Relaxed crystal structures

SrNb2O6 (P21/c), relaxed in HSE06:
{"group": "P2_1/c", "cell": {"a": 7.737, "b": 5.592, "c": 11.003, "beta": 90.34}, "sites": [["Sr", "4e", 0.25, 0.0342, 0.0391], ["Nb", "4e", 0.0156, 0.5251, 0.1436], ["Nb", "4e", 0.4741, 0.0345, 0.3579], ["O", "4e", 0.0319, 0.7181, 0.9755], ["O", "4e", 0.0463, 0.6412, 0.7136], ["O", "4e", 0.249, 0.1358, 0.3707], ["O", "4e", 0.2499, 0.0328, 0.6457], ["O", "4e", 0.4509, 0.6459, 0.7145], ["O", "4e", 0.4683, 0.7187, 0.9754]]}

Nb2O3 (C2/c), relaxed in HSE06:
{"group": "C2/c", "cell": {"a": 9.328, "b": 5.204, "c": 5.147, "beta": 116.85}, "sites": [["Nb", "8f", 0.0831, 0.2088, 0.0317], ["O", "4e", 0, 0.4499, 0.25], ["O", "8f", 0.1797, 0.1354, 0.741]]}

SrNb6O16 (Amm2), relaxed in HSE06:
{"group": "Amm2", "cell": {"a": 3.837, "b": 10.349, "c": 14.8}, "sites": [["Sr", "2a", 0, 0, -0.0014], ["Nb", "2b", 0.5, 0, 0.1919], ["Nb", "2b", 0.5, 0, 0.4053], ["Nb", "4e", 0.5, 0.1812, 0.8349], ["Nb", "4e", 0.5, 0.1876, 0.5816], ["O", "2a", 0, 0, 0.1743], ["O", "2a", 0, 0, 0.3958], ["O", "2b", 0.5, 0, 0.5412], ["O", "2b", 0.5, 0, 0.8847], ["O", "4d", 0, 0.1723, 0.859], ["O", "4d", 0, 0.1851, 0.5876], ["O", "4e", 0.5, 0.1235, 0.2881], ["O", "4e", 0.5, 0.128, 0.0847], ["O", "4e", 0.5, 0.1489, 0.7142], ["O", "4e", 0.5, 0.1923, 0.4453]]}

Sr3Nb5O15 (P4/mbm), relaxed in HSE06:
{"group": "P4/mbm", "cell": {"a": 12.439, "c": 3.926}, "sites": [["Sr", "2a", 0, 0, 0], ["Sr", "4g", 0.1628, 0.6628, 0], ["Nb", "2c", 0, 0.5, 0.5], ["Nb", "8j", 0.0811, 0.2099, 0.5], ["O", "2d", 0, 0.5, 0], ["O", "4h", 0.2695, 0.7695, 0.5], ["O", "8i", 0.0819, 0.206, 0], ["O", "8j", 0.0082, 0.6587, 0.5], ["O", "8j", 0.0631, 0.8642, 0.5]]}

NbO2 (I41/a), relaxed in HSE06:
{"group": "I4_1/a", "origin": 2, "cell": {"a": 13.713, "c": 5.938}, "sites": [["Nb", "16f", 0.1142, 0.1249, 0.4733], ["Nb", "16f", 0.125, 0.3854, 0.2202], ["O", "16f", 0.0131, 0.3745, 0.9939], ["O", "16f", 0.0252, 0.3753, 0.501], ["O", "16f", 0.1248, 0.0134, 0.2555], ["O", "16f", 0.125, 0.0243, 0.7499]]}

Nb12O29 (C2/m), relaxed in HSE06:
{"group": "C2/m", "cell": {"a": 20.8, "b": 3.796, "c": 15.751, "beta": 113.17}, "sites": [["Nb", "4i", 0.0385, 0, 0.13], ["Nb", "4i", 0.0667, 0, 0.6017], ["Nb", "4i", 0.1193, 0, 0.4035], ["Nb", "4i", 0.1445, 0, 0.8714], ["Nb", "4i", 0.2225, 0, 0.1319], ["Nb", "4i", 0.3008, 0, 0.3998], ["O", "2a", 0, 0, 0], ["O", "4i", 0.0307, 0, 0.4387], ["O", "4i", 0.0574, 0, 0.8678], ["O", "4i", 0.0777, 0, 0.2842], ["O", "4i", 0.0986, 0, 0.7228], ["O", "4i", 0.1381, 0, 0.1373], ["O", "4i", 0.1659, 0, 0.5739], ["O", "4i", 0.1895, 0, 0.0012], ["O", "4i", 0.2188, 0, 0.416], ["O", "4i", 0.2492, 0, 0.8585], ["O", "4i", 0.2701, 0, 0.278], ["O", "4i", 0.3339, 0, 0.1398], ["O", "4i", 0.3661, 0, 0.5554], ["O", "4i", 0.4126, 0, 0.4118], ["O", "4i", 0.4548, 0, 0.8511]]}

Sr6Nb2O11 (P1), relaxed in HSE06:
{"group": "P1", "cell": {"a": 5.975, "b": 5.946, "c": 19.291, "alpha": 98.01, "beta": 91.16, "gamma": 120.06}, "sites": [["Sr", "1a", 0, 0, 0], ["Sr", "1a", 0.0407, 0.9141, 0.8103], ["Sr", "1a", 0.0899, 0.1166, 0.183], ["Sr", "1a", 0.2709, 0.4502, 0.5977], ["Sr", "1a", 0.3129, 0.6203, 0.9685], ["Sr", "1a", 0.3538, 0.5849, 0.7799], ["Sr", "1a", 0.4554, 0.8458, 0.3106], ["Sr", "1a", 0.6005, 1.0776, 0.4997], ["Sr", "1a", 0.6342, 0.1626, 0.6826], ["Sr", "1a", 0.7224, 0.3854, 0.0974], ["Sr", "1a", 0.8092, 0.5013, 0.2798], ["Sr", "1a", 0.904, 0.7342, 0.4692], ["Nb", "1a", 0.2624, 0.2913, 0.3898], ["Nb", "1a", 0.4067, 0.7483, 0.1395], ["Nb", "1a", 0.6738, 0.3477, 0.8898], ["Nb", "1a", 0.958, 0.8148, 0.6396], ["O", "1a", 0.0844, 0.2473, 0.4697], ["O", "1a", 0.1051, 0.9048, 0.3634], ["O", "1a", 0.1225, 0.3371, 0.3096], ["O", "1a", 0.2077, 0.1581, 0.7014], ["O", "1a", 0.2406, 0.8646, 0.5766], ["O", "1a", 0.06, 0.6171, 0.6965], ["O", "1a", 0.158, 0.3926, 0.0871], ["O", "1a", 0.1326, 0.7226, 0.2006], ["O", "1a", 0.2953, 0.9203, 0.0744], ["O", "1a", 0.3191, 0.2173, 0.9187], ["O", "1a", 0.4926, 0.6773, 0.4179], ["O", "1a", 0.5404, 1.0882, 0.8096], ["O", "1a", 0.5915, 0.2915, 0.3883], ["O", "1a", 0.6722, 0.769, 0.0752], ["O", "1a", 0.5267, 0.5819, 0.2037], ["O", "1a", 0.6746, 0.6773, 0.8888], ["O", "1a", 0.6555, 0.0984, 0.1961], ["O", "1a", 0.7061, 0.4835, 0.5748], ["O", "1a", 0.8451, 1.0057, 0.5857], ["O", "1a", 0.6863, 0.7645, 0.7029], ["O", "1a", 0.8034, 0.2891, 0.9697], ["O", "1a", 1.0301, 0.5466, 0.8615]]}

SrNb6O16 (Cm), relaxed in HSE06:
{"group": "Cm", "cell": {"a": 14.768, "b": 10.249, "c": 3.932, "beta": 90.4}, "sites": [["Sr", "2a", 0.9983, 0, 0.0154], ["Nb", "2a", 0.1883, 0, 0.5451], ["Nb", "2a", 0.4025, 0, 0.5377], ["Nb", "4b", 0.8355, 0.1826, 0.5367], ["Nb", "4b", 0.5831, 0.1853, 0.5543], ["O", "2a", 0.1765, 0, 0.0044], ["O", "2a", 0.3998, 0, -0.0111], ["O", "2a", 0.5411, 0, 0.4999], ["O", "2a", 0.8863, 0, 0.4996], ["O", "4b", 0.8543, 0.171, -0.0029], ["O", "4b", 0.582, 0.1896, 0.0063], ["O", "4b", 0.2883, 0.123, 0.5034], ["O", "4b", 0.0856, 0.1272, 0.4994], ["O", "4b", 0.712, 0.1494, 0.5069], ["O", "4b", 0.4438, 0.1952, 0.5004]]}
